Relaxed structures: Fm-3m LiF(100) on R-3m NaErS2(10-14)

4 cells of LiF(100) on 1 of NaErS2(10-14), with [001] along [1-210]; the film is strained by +0.3% and −1.3% in the plane and +0.6% along its normal. The learned potential PET-MAD placed the film on the substrate, for up to three pairs of terminations. DFT then relaxed up to 6 Å on each side of the interface, with the rest of the substrate held and the rest of the film rigid, and the same atoms of each slab alone.

The interface (7 Er, 36 F, 36 Li, 7 Na and 14 S atoms), relaxed in r2SCAN+rVV10:
100
Lattice="3.914 0 0 0 7.9543 0 0 0 50.4" pbc="T T F"
S 1.96 6.401 7.221
Na 0.003 4.329 7.348
S 1.958 2.152 7.428
Er 0.001 0.222 7.515
S 0 0.381 10.16
Er 1.957 2.307 10.161
Na 1.956 6.241 10.153
S 3.913 4.182 10.253
S 1.957 2.354 12.928
Na 0 0.251 13.008
Er 0 4.228 13.008
S 1.957 6.102 13.087
S 0 4.28 15.718
Na 1.957 2.177 15.797
Er 1.957 6.154 15.797
S 0 0.073 15.876
S 1.957 6.206 18.507
Er 0 0.125 18.586
Na 0 4.103 18.586
S 1.957 1.999 18.665
S 3.912 0.185 21.303
Er 1.954 2.05 21.393
S 3.911 3.922 21.45
Na 1.954 6.034 21.401
S 1.952 2.147 24.132
Er 3.908 4.061 24.123
Na 3.908 7.943 24.155
S 1.952 5.854 24.287
F 3.9 3.983 26.5
F 3.896 0.03 26.984
Li 1.942 4.021 26.982
Li 3.895 6.041 27.029
Li 1.94 0.017 27.126
Li 3.896 1.975 27.068
F 1.939 2.045 27.237
F 1.939 5.967 27.293
F 1.938 0.037 29.146
Li 3.895 0.025 29.133
Li 1.938 2.032 29.122
F 3.895 2.048 29.135
F 1.938 4.002 29.141
Li 1.938 5.983 29.149
F 3.895 5.97 29.162
Li 3.896 4.011 29.271
Li 1.937 0.035 31.149
F 3.894 0.035 31.153
F 1.937 2.024 31.162
Li 3.894 2.007 31.158
Li 1.938 4.006 31.177
F 3.894 4.007 31.178
F 1.937 5.996 31.168
Li 3.895 6.012 31.163
F 1.937 0.034 33.165
Li 3.893 0.034 33.165
Li 1.937 2.022 33.165
F 3.893 2.022 33.165
F 1.937 4.011 33.165
Li 3.893 4.011 33.165
Li 1.937 5.999 33.165
F 3.893 5.999 33.165
Li 1.937 0.034 35.16
F 3.893 0.034 35.16
F 1.937 2.022 35.16
Li 3.893 2.022 35.16
Li 1.937 4.011 35.16
F 3.893 4.011 35.16
F 1.937 5.999 35.16
Li 3.893 5.999 35.16
F 1.937 0.034 37.155
Li 3.893 0.034 37.155
Li 1.937 2.022 37.155
F 3.893 2.022 37.155
F 1.937 4.011 37.155
Li 3.893 4.011 37.155
Li 1.937 5.999 37.155
F 3.893 5.999 37.155
Li 1.937 0.034 39.15
F 3.893 0.034 39.15
F 1.937 2.022 39.15
Li 3.893 2.022 39.15
Li 1.937 4.011 39.15
F 3.893 4.011 39.15
F 1.937 5.999 39.15
Li 3.893 5.999 39.15
F 1.938 0.033 41.147
F 3.895 2.022 41.147
F 1.938 4.011 41.147
F 3.895 5.999 41.147
Li 3.897 0.035 41.157
Li 1.94 2.023 41.157
Li 3.897 4.012 41.157
Li 1.94 6 41.157
Li 1.939 0.032 43.098
Li 3.896 2.02 43.098
Li 1.939 4.009 43.098
Li 3.896 5.998 43.098
F 3.896 0.034 43.18
F 1.939 2.022 43.18
F 3.896 4.011 43.18
F 1.939 6 43.18

The strained slab of Fm-3m LiF(100) alone (36 F and 36 Li atoms), relaxed in r2SCAN+rVV10:
72
Lattice="3.914 0 0 0 7.9543 0 0 0 30.24" pbc="T T F"
F 3.891 0.038 7.115
F 1.934 2.027 7.117
F 3.891 4.015 7.117
F 1.934 6.003 7.117
Li 1.934 0.037 7.175
Li 3.891 2.026 7.176
Li 1.934 4.014 7.177
Li 3.891 6.002 7.176
F 1.933 0.038 9.134
Li 3.89 0.037 9.124
Li 1.933 2.026 9.12
F 3.89 2.027 9.135
F 1.933 4.016 9.135
Li 3.89 4.014 9.124
Li 1.933 6.003 9.121
F 3.89 6.004 9.134
Li 1.932 0.038 11.13
F 3.89 0.039 11.13
F 1.933 2.027 11.13
Li 3.889 2.026 11.13
Li 1.932 4.015 11.13
F 3.89 4.016 11.13
F 1.933 6.005 11.13
Li 3.889 6.004 11.13
F 1.932 0.04 13.128
Li 3.889 0.04 13.128
Li 1.932 2.028 13.128
F 3.889 2.028 13.128
F 1.932 4.017 13.128
Li 3.889 4.017 13.128
Li 1.932 6.006 13.128
F 3.889 6.006 13.128
Li 1.932 0.04 15.123
F 3.889 0.04 15.123
F 1.932 2.028 15.123
Li 3.889 2.028 15.123
Li 1.932 4.017 15.123
F 3.889 4.017 15.123
F 1.932 6.006 15.123
Li 3.889 6.006 15.123
F 1.932 0.04 17.118
Li 3.889 0.04 17.118
Li 1.932 2.028 17.118
F 3.889 2.028 17.118
F 1.932 4.017 17.118
Li 3.889 4.017 17.118
Li 1.932 6.006 17.118
F 3.889 6.006 17.118
Li 1.932 0.04 19.113
F 3.889 0.04 19.113
F 1.932 2.028 19.113
Li 3.889 2.028 19.113
Li 1.932 4.017 19.113
F 3.889 4.017 19.113
F 1.932 6.006 19.113
Li 3.889 6.006 19.113
F 1.934 0.04 21.11
Li 3.893 0.041 21.12
Li 1.936 2.029 21.12
F 3.891 2.028 21.11
F 1.934 4.017 21.11
Li 3.893 4.018 21.12
Li 1.936 6.007 21.12
F 3.891 6.005 21.11
Li 1.935 0.038 23.061
F 3.892 0.04 23.143
F 1.935 2.029 23.143
Li 3.892 2.027 23.061
Li 1.935 4.015 23.061
F 3.892 4.017 23.143
F 1.935 6.006 23.143
Li 3.892 6.004 23.061
